Relaxed structures: RuVF6Cl2

In RuVF6Cl2, one Ru atom in 4 was replaced by Sc, Fe or Ta. All runs used one cell of 40 atoms, in which the atoms and the lattice relaxed.

RuVF6Cl2 (Fm-3m), relaxed in PBE (VASP) (doubtful: a missing or small moment may come from starting with too little spin, or none):
{"group": "Fm-3m", "cell": {"a": 8.014}, "sites": [["Cl", "8c", 0.25, 0.25, 0.25], ["F", "24e", 0, 0, 0.2358], ["Ru", "4b", 0, 0, 0.5], ["V", "4a", 0, 0, 0]]}

Fe substituting for Ru in RuVF6Cl2 (Fm-3m), 1 in 4, spin-polarized, relaxed in PBE (VASP) (doubtful):
{"group": "Pm-3m", "cell": {"a": 8.059}, "sites": [["Cl", "8g", 0.2572, 0.2572, 0.2572], ["F", "6e", 0, 0, 0.2475], ["F", "6f", 0.225, 0.5, 0.5], ["F", "12h", 0, 0.2562, 0.5], ["Fe", "1b", 0.5, 0.5, 0.5], ["Ru", "3d", 0, 0, 0.5], ["V", "1a", 0, 0, 0], ["V", "3c", 0, 0.5, 0.5]]}

Ta substituting for Ru in RuVF6Cl2 (Fm-3m), 1 in 4, spin-polarized, relaxed in PBE (VASP) (doubtful):
{"group": "Pm-3m", "cell": {"a": 8.084}, "sites": [["Cl", "8g", 0.2504, 0.2504, 0.2504], ["F", "6e", 0, 0, 0.2418], ["F", "6f", 0.2593, 0.5, 0.5], ["F", "12h", 0, 0.2533, 0.5], ["Ru", "3d", 0, 0, 0.5], ["Ta", "1b", 0.5, 0.5, 0.5], ["V", "1a", 0, 0, 0], ["V", "3c", 0, 0.5, 0.5]]}
